Relaxed structures from a DFT study of CH3OH adsorbed on Co(0001)

They can include metastable forms and reference structures, such as a clean host or a free molecule. Learned potentials proposed many of the starting structures, and made any amorphous part.

A slab (CCo64H4O, net moment 103.9 μB), relaxed in rev-vdW-DF2 with the first 32 atoms held:
70
Lattice="9.913 0 0 -4.9565 8.5849 0 0 0 22.5" pbc="T T F"
Co 0 1.431 6
Co 2.478 1.431 6
Co 4.957 1.431 6
Co 7.435 1.431 6
Co -1.239 3.577 6
Co 1.239 3.577 6
Co 3.717 3.577 6
Co 6.196 3.577 6
Co -2.478 5.723 6
Co 0 5.723 6
Co 2.478 5.723 6
Co 4.957 5.723 6
Co -3.717 7.87 6
Co -1.239 7.87 6
Co 1.239 7.87 6
Co 3.717 7.87 6
Co 1.239 0.715 8.001
Co 3.717 0.715 8.001
Co 6.196 0.715 8.001
Co 8.674 0.715 8.001
Co 0 2.862 8.001
Co 2.478 2.862 8.001
Co 4.957 2.862 8.001
Co 7.435 2.862 8.001
Co -1.239 5.008 8.001
Co 1.239 5.008 8.001
Co 3.717 5.008 8.001
Co 6.196 5.008 8.001
Co -2.478 7.154 8.001
Co 0 7.154 8.001
Co 2.478 7.154 8.001
Co 4.957 7.154 8.001
Co 0.009 1.427 10.036
Co 2.49 1.424 10.034
Co 4.967 1.425 10.042
Co 7.443 1.423 10.039
Co -1.229 3.571 10.041
Co 1.249 3.571 10.04
Co 3.729 3.568 10.034
Co 6.203 3.569 10.036
Co -2.466 5.716 10.032
Co 0.01 5.717 10.04
Co 2.486 5.718 10.033
Co -1.228 7.866 10.034
Co 1.251 7.866 10.039
Co 4.967 5.734 10.056
Co -3.721 7.855 10.056
Co 3.74 7.856 10.06
Co 1.254 0.728 11.963
Co 3.725 0.712 11.981
Co 6.201 0.712 11.984
Co 8.673 0.728 11.971
Co 0.008 2.86 11.984
Co 2.486 2.857 11.983
Co 4.963 2.858 11.986
Co 7.44 2.859 11.984
Co -1.232 5.003 11.986
Co 1.245 5.001 11.984
Co 3.714 4.981 11.958
Co 6.21 4.986 11.967
Co -2.452 7.147 11.964
Co 0.005 7.15 11.982
Co 2.468 7.146 11.972
Co 4.966 7.153 12.092
O 4.861 7.062 14.237
H 4.796 6.102 14.413
H 0.924 0.131 14.884
H -3.049 7.218 14.887
C -4.043 7.641 15.101
H 5.592 7.473 16.151

A slab (CCo64H4O, net moment 103.9 μB), relaxed in rev-vdW-DF2 with the first 32 atoms held:
70
Lattice="9.913 0 0 -4.9565 8.5849 0 0 0 22.5" pbc="T T F"
Co 0 1.431 6
Co 2.478 1.431 6
Co 4.957 1.431 6
Co 7.435 1.431 6
Co -1.239 3.577 6
Co 1.239 3.577 6
Co 3.717 3.577 6
Co 6.196 3.577 6
Co -2.478 5.723 6
Co 0 5.723 6
Co 2.478 5.723 6
Co 4.957 5.723 6
Co -3.717 7.87 6
Co -1.239 7.87 6
Co 1.239 7.87 6
Co 3.717 7.87 6
Co 1.239 0.715 8.001
Co 3.717 0.715 8.001
Co 6.196 0.715 8.001
Co 8.674 0.715 8.001
Co 0 2.862 8.001
Co 2.478 2.862 8.001
Co 4.957 2.862 8.001
Co 7.435 2.862 8.001
Co -1.239 5.008 8.001
Co 1.239 5.008 8.001
Co 3.717 5.008 8.001
Co 6.196 5.008 8.001
Co -2.478 7.154 8.001
Co 0 7.154 8.001
Co 2.478 7.154 8.001
Co 4.957 7.154 8.001
Co 0.012 1.424 10.035
Co 2.487 1.424 10.037
Co 4.967 1.425 10.041
Co 7.444 1.425 10.04
Co -1.231 3.57 10.033
Co 3.729 3.571 10.036
Co 6.206 3.571 10.04
Co -2.468 5.721 10.037
Co 4.966 5.719 10.038
Co -3.707 7.863 10.042
Co -1.231 7.862 10.037
Co 1.248 7.866 10.032
Co 3.731 7.864 10.033
Co 1.25 3.587 10.057
Co 0.024 5.709 10.058
Co 2.475 5.708 10.057
Co 1.246 0.71 11.983
Co 3.725 0.71 11.984
Co 6.204 0.712 11.987
Co 8.682 0.712 11.983
Co -0.003 2.842 11.964
Co 2.495 2.841 11.969
Co 4.967 2.856 11.984
Co 7.441 2.856 11.982
Co -1.251 5.005 11.966
Co 3.742 5.006 11.972
Co 6.204 5.005 11.983
Co -2.469 7.15 11.986
Co 0 7.168 11.967
Co 2.495 7.173 11.959
Co 4.964 7.153 11.983
Co 1.242 5.002 12.091
O 1.359 5.092 14.236
H 1.365 6.053 14.415
H 0.44 3.377 14.872
H -0.624 4.818 14.909
C 0.395 4.447 15.104
H 0.676 4.615 16.153

A slab (CCo64H4O, net moment 103.9 μB), relaxed in rev-vdW-DF2 with the first 32 atoms held:
70
Lattice="9.913 0 0 -4.9565 8.5849 0 0 0 22.5" pbc="T T F"
Co 0 1.431 6
Co 2.478 1.431 6
Co 4.957 1.431 6
Co 7.435 1.431 6
Co -1.239 3.577 6
Co 1.239 3.577 6
Co 3.717 3.577 6
Co 6.196 3.577 6
Co -2.478 5.723 6
Co 0 5.723 6
Co 2.478 5.723 6
Co 4.957 5.723 6
Co -3.717 7.87 6
Co -1.239 7.87 6
Co 1.239 7.87 6
Co 3.717 7.87 6
Co 1.239 0.715 8.001
Co 3.717 0.715 8.001
Co 6.196 0.715 8.001
Co 8.674 0.715 8.001
Co 0 2.862 8.001
Co 2.478 2.862 8.001
Co 4.957 2.862 8.001
Co 7.435 2.862 8.001
Co -1.239 5.008 8.001
Co 1.239 5.008 8.001
Co 3.717 5.008 8.001
Co 6.196 5.008 8.001
Co -2.478 7.154 8.001
Co 0 7.154 8.001
Co 2.478 7.154 8.001
Co 4.957 7.154 8.001
Co 0.012 1.426 10.033
Co 2.488 1.424 10.04
Co 4.964 1.424 10.033
Co 1.248 3.573 10.038
Co 3.727 3.574 10.036
Co -2.468 5.719 10.035
Co 0.011 5.716 10.037
Co 2.488 5.717 10.042
Co 4.964 5.716 10.036
Co -3.708 7.864 10.04
Co -1.229 7.864 10.04
Co 1.251 7.862 10.036
Co 3.725 7.86 10.034
Co 7.445 1.442 10.056
Co -1.242 3.563 10.058
Co 6.219 3.564 10.057
Co 1.248 0.709 11.985
Co 3.725 0.71 11.985
Co 6.195 0.694 11.966
Co 8.692 0.688 11.959
Co 0.024 2.854 11.972
Co 2.486 2.857 11.982
Co 4.945 2.855 11.965
Co -1.225 5.02 11.969
Co 1.247 5.005 11.982
Co 3.724 5.004 11.983
Co 6.194 5.022 11.965
Co 4.962 7.149 11.983
Co -2.471 7.153 11.984
Co 0.008 7.151 11.984
Co 2.485 7.151 11.986
Co 7.438 2.861 12.092
O 7.547 2.768 14.239
H 7.573 1.806 14.413
H 5.552 2.996 14.893
H 6.587 4.46 14.878
C 6.561 3.386 15.101
H 6.835 3.214 16.152

A slab (CCo64H4O, net moment 103.9 μB), relaxed in rev-vdW-DF2 with the first 32 atoms held:
70
Lattice="9.913 0 0 -4.9565 8.5849 0 0 0 22.5" pbc="T T F"
Co 0 1.431 6
Co 2.478 1.431 6
Co 4.957 1.431 6
Co 7.435 1.431 6
Co -1.239 3.577 6
Co 1.239 3.577 6
Co 3.717 3.577 6
Co 6.196 3.577 6
Co -2.478 5.723 6
Co 0 5.723 6
Co 2.478 5.723 6
Co 4.957 5.723 6
Co -3.717 7.87 6
Co -1.239 7.87 6
Co 1.239 7.87 6
Co 3.717 7.87 6
Co 1.239 0.715 8.001
Co 3.717 0.715 8.001
Co 6.196 0.715 8.001
Co 8.674 0.715 8.001
Co 0 2.862 8.001
Co 2.478 2.862 8.001
Co 4.957 2.862 8.001
Co 7.435 2.862 8.001
Co -1.239 5.008 8.001
Co 1.239 5.008 8.001
Co 3.717 5.008 8.001
Co 6.196 5.008 8.001
Co -2.478 7.154 8.001
Co 0 7.154 8.001
Co 2.478 7.154 8.001
Co 4.957 7.154 8.001
Co 2.489 1.428 10.035
Co 4.968 1.427 10.04
Co -1.229 3.573 10.032
Co 1.251 3.57 10.036
Co 3.727 3.571 10.042
Co 6.202 3.57 10.034
Co -2.468 5.717 10.04
Co 0.009 5.718 10.04
Co 2.489 5.717 10.037
Co 4.964 5.715 10.035
Co -3.706 7.862 10.033
Co -1.229 7.864 10.04
Co 1.247 7.863 10.036
Co -0.004 1.416 10.056
Co 7.458 1.416 10.059
Co 3.727 7.879 10.057
Co 1.265 0.711 11.964
Co 3.723 0.712 11.983
Co 6.185 0.714 11.973
Co 0.013 2.874 11.965
Co 2.484 2.858 11.984
Co 4.963 2.86 11.985
Co 7.432 2.88 11.96
Co -1.232 5.003 11.987
Co 1.245 5.002 11.984
Co 3.724 5.002 11.983
Co 6.202 5.004 11.983
Co -2.47 7.148 11.983
Co 0.004 7.148 11.983
Co 2.477 7.134 11.969
Co 4.975 7.133 11.964
Co 8.684 0.709 12.091
O 8.575 0.796 14.238
H 8.538 1.758 14.413
H 0.66 0.589 14.891
H 4.597 7.7 14.876
C 9.568 0.189 15.1
H 9.294 0.356 16.151

A slab (CCo64H4O, net moment 103.9 μB), relaxed in rev-vdW-DF2 with the first 32 atoms held:
70
Lattice="9.913 0 0 -4.9565 8.5849 0 0 0 22.5" pbc="T T F"
Co 0 1.431 6
Co 2.478 1.431 6
Co 4.957 1.431 6
Co 7.435 1.431 6
Co -1.239 3.577 6
Co 1.239 3.577 6
Co 3.717 3.577 6
Co 6.196 3.577 6
Co -2.478 5.723 6
Co 0 5.723 6
Co 2.478 5.723 6
Co 4.957 5.723 6
Co -3.717 7.87 6
Co -1.239 7.87 6
Co 1.239 7.87 6
Co 3.717 7.87 6
Co 1.239 0.715 8.001
Co 3.717 0.715 8.001
Co 6.196 0.715 8.001
Co 8.674 0.715 8.001
Co 0 2.862 8.001
Co 2.478 2.862 8.001
Co 4.957 2.862 8.001
Co 7.435 2.862 8.001
Co -1.239 5.008 8.001
Co 1.239 5.008 8.001
Co 3.717 5.008 8.001
Co 6.196 5.008 8.001
Co -2.478 7.154 8.001
Co 0 7.154 8.001
Co 2.478 7.154 8.001
Co 4.957 7.154 8.001
Co 2.488 1.427 10.038
Co 4.967 1.429 10.036
Co -1.23 3.574 10.032
Co 1.253 3.571 10.033
Co 3.728 3.571 10.042
Co 6.203 3.57 10.037
Co -2.468 5.718 10.041
Co 0.01 5.718 10.04
Co 2.49 5.716 10.035
Co 4.965 5.717 10.037
Co -3.706 7.863 10.036
Co -1.229 7.864 10.04
Co 1.248 7.863 10.033
Co -0.003 1.416 10.057
Co 7.459 1.417 10.058
Co 3.728 7.879 10.057
Co 1.263 0.714 11.972
Co 3.725 0.713 11.982
Co 6.183 0.712 11.965
Co 0.017 2.88 11.958
Co 2.486 2.86 11.983
Co 4.965 2.858 11.986
Co 7.435 2.876 11.967
Co -1.231 5.004 11.987
Co 1.247 5.004 11.984
Co 3.724 5.003 11.983
Co 6.203 5.003 11.984
Co -2.468 7.149 11.984
Co 0.005 7.149 11.982
Co 2.475 7.135 11.964
Co 4.973 7.134 11.971
Co 8.676 0.71 12.091
O 8.786 0.802 14.238
H 8.862 1.762 14.408
H 6.78 0.678 14.884
H 2.784 7.75 14.886
C 7.767 0.24 15.1
H 8.044 0.407 16.151
